Relaxed surfaces of CuAgPd2 (P4/mmm)

Miller indices refer to the conventional cell with roughly a = 2.9 Å, c = 7.0 Å. A slab's termination, or an adsorbate's site, needn't be the most stable one. Unless it was free, the lattice is the bulk crystal's, which may come from another functional.

A (001) slab (2 Ag, 2 Cu and 4 Pd atoms), relaxed in RPBE with the first 4 atoms held:
8
Lattice="2.8753 0 0 0 2.8753 0 0 0 27.4403" pbc="T T F"
Pd 1.438 1.438 10.614
Ag 0 0 12.685
Pd 1.438 1.438 14.755
Cu 0 0 16.463
Pd 1.438 1.438 7.226
Cu 0 0 8.906
Pd 1.438 1.438 18.174
Ag 0 0 20.207

A (001) slab with O added as an adsorbate (8 Ag, 8 Cu, 1 O and 16 Pd atoms), relaxed in RPBE with the first 24 atoms held:
33
Lattice="5.7505 0 0 0 5.7505 0 0 0 27.4403" pbc="T T F"
Ag 0 0 5.984
Ag 2.875 0 5.984
Ag 0 2.875 5.984
Ag 2.875 2.875 5.984
Pd 1.438 1.438 8.016
Pd 4.313 1.438 8.016
Pd 1.438 4.313 8.016
Pd 4.313 4.313 8.016
Cu 0 0 9.728
Cu 2.875 0 9.728
Cu 0 2.875 9.728
Cu 2.875 2.875 9.728
Pd 1.438 1.438 11.435
Pd 4.313 1.438 11.435
Pd 1.438 4.313 11.435
Pd 4.313 4.313 11.435
Ag 0 0 13.505
Ag 2.875 0 13.505
Ag 0 2.875 13.505
Ag 2.875 2.875 13.505
Pd 1.438 1.438 15.576
Pd 4.313 1.438 15.576
Pd 1.438 4.313 15.576
Pd 4.313 4.313 15.576
Cu 0 0 17.222
Cu 2.875 0 17.29
Cu 0 2.875 17.29
Cu 2.875 2.875 17.33
Pd 1.444 1.444 19.015
Pd 4.306 1.444 19.015
Pd 1.444 4.306 19.015
Pd 4.306 4.306 19.015
O 0 0 19.742

A (001) slab with O added as an adsorbate (8 Ag, 8 Cu, 1 O and 16 Pd atoms), relaxed in RPBE with the first 24 atoms held:
33
Lattice="5.7505 0 0 0 5.7505 0 0 0 27.4403" pbc="T T F"
Ag 0 0 5.984
Ag 2.875 0 5.984
Ag 0 2.875 5.984
Ag 2.875 2.875 5.984
Pd 1.438 1.438 8.016
Pd 4.313 1.438 8.016
Pd 1.438 4.313 8.016
Pd 4.313 4.313 8.016
Cu 0 0 9.728
Cu 2.875 0 9.728
Cu 0 2.875 9.728
Cu 2.875 2.875 9.728
Pd 1.438 1.438 11.435
Pd 4.313 1.438 11.435
Pd 1.438 4.313 11.435
Pd 4.313 4.313 11.435
Ag 0 0 13.505
Ag 2.875 0 13.505
Ag 0 2.875 13.505
Ag 2.875 2.875 13.505
Pd 1.438 1.438 15.576
Pd 4.313 1.438 15.576
Pd 1.438 4.313 15.576
Pd 4.313 4.313 15.576
Cu 0.028 0 17.263
Cu 2.847 0 17.263
Cu 0.052 2.875 17.287
Cu 2.823 2.875 17.287
Pd 4.313 1.446 18.903
Pd 4.313 4.304 18.903
Pd 1.438 1.469 19.069
Pd 1.438 4.281 19.069
O 1.438 0 20.33

A (001) slab with OH added as an adsorbate (8 Ag, 8 Cu, 1 H, 1 O and 16 Pd atoms), relaxed in RPBE with the first 24 atoms held:
34
Lattice="5.7505 0 0 0 5.7505 0 0 0 27.4403" pbc="T T F"
Ag 0 0 5.984
Ag 2.875 0 5.984
Ag 0 2.875 5.984
Ag 2.875 2.875 5.984
Pd 1.438 1.438 8.016
Pd 4.313 1.438 8.016
Pd 1.438 4.313 8.016
Pd 4.313 4.313 8.016
Cu 0 0 9.728
Cu 2.875 0 9.728
Cu 0 2.875 9.728
Cu 2.875 2.875 9.728
Pd 1.438 1.438 11.435
Pd 4.313 1.438 11.435
Pd 1.438 4.313 11.435
Pd 4.313 4.313 11.435
Ag 0 0 13.505
Ag 2.875 0 13.505
Ag 0 2.875 13.505
Ag 2.875 2.875 13.505
Pd 1.438 1.438 15.576
Pd 4.313 1.438 15.576
Pd 1.438 4.313 15.576
Pd 4.313 4.313 15.576
Cu 2.941 0 17.279
Cu 5.682 0 17.283
Cu 2.922 2.875 17.279
Cu 5.706 2.875 17.278
Pd 1.439 1.426 18.89
Pd 1.44 4.325 18.889
Pd 4.31 1.387 19.077
Pd 4.309 4.363 19.077
O 4.353 2.875 20.598
H 3.466 2.874 21.001

A (001) slab with OH added as an adsorbate (8 Ag, 8 Cu, 1 H, 1 O and 16 Pd atoms), relaxed in RPBE with the first 24 atoms held:
34
Lattice="5.7505 0 0 0 5.7505 0 0 0 27.4403" pbc="T T F"
Ag 0 0 5.984
Ag 2.875 0 5.984
Ag 0 2.875 5.984
Ag 2.875 2.875 5.984
Pd 1.438 1.438 8.016
Pd 4.313 1.438 8.016
Pd 1.438 4.313 8.016
Pd 4.313 4.313 8.016
Cu 0 0 9.728
Cu 2.875 0 9.728
Cu 0 2.875 9.728
Cu 2.875 2.875 9.728
Pd 1.438 1.438 11.435
Pd 4.313 1.438 11.435
Pd 1.438 4.313 11.435
Pd 4.313 4.313 11.435
Ag 0 0 13.505
Ag 2.875 0 13.505
Ag 0 2.875 13.505
Ag 2.875 2.875 13.505
Pd 1.438 1.438 15.576
Pd 4.313 1.438 15.576
Pd 1.438 4.313 15.576
Pd 4.313 4.313 15.576
Cu 2.875 2.875 17.238
Cu 0.001 0.001 17.33
Cu 2.875 0.001 17.291
Cu 0.001 2.875 17.291
Pd 1.422 1.422 19.01
Pd 4.33 1.422 19.008
Pd 1.422 4.33 19.008
Pd 4.33 4.33 19.005
O 2.868 2.868 20.163
H 2.861 2.861 21.139

A (001) slab with OH added as an adsorbate (8 Ag, 8 Cu, 1 H, 1 O and 16 Pd atoms), relaxed in RPBE with the first 24 atoms held:
34
Lattice="5.7505 0 0 0 5.7505 0 0 0 27.4403" pbc="T T F"
Ag 0 0 5.984
Ag 2.875 0 5.984
Ag 0 2.875 5.984
Ag 2.875 2.875 5.984
Pd 1.438 1.438 8.016
Pd 4.313 1.438 8.016
Pd 1.438 4.313 8.016
Pd 4.313 4.313 8.016
Cu 0 0 9.728
Cu 2.875 0 9.728
Cu 0 2.875 9.728
Cu 2.875 2.875 9.728
Pd 1.438 1.438 11.435
Pd 4.313 1.438 11.435
Pd 1.438 4.313 11.435
Pd 4.313 4.313 11.435
Ag 0 0 13.505
Ag 2.875 0 13.505
Ag 0 2.875 13.505
Ag 2.875 2.875 13.505
Pd 1.438 1.438 15.576
Pd 4.313 1.438 15.576
Pd 1.438 4.313 15.576
Pd 4.313 4.313 15.576
Cu 0.028 0.006 17.277
Cu 2.847 0.009 17.279
Cu 0.028 2.87 17.277
Cu 2.847 2.866 17.279
Pd 4.321 1.438 18.929
Pd 4.312 4.313 18.919
Pd 1.431 1.438 19.042
Pd 1.435 4.313 18.991
O 1.496 1.438 21.02
H 0.581 1.438 21.359
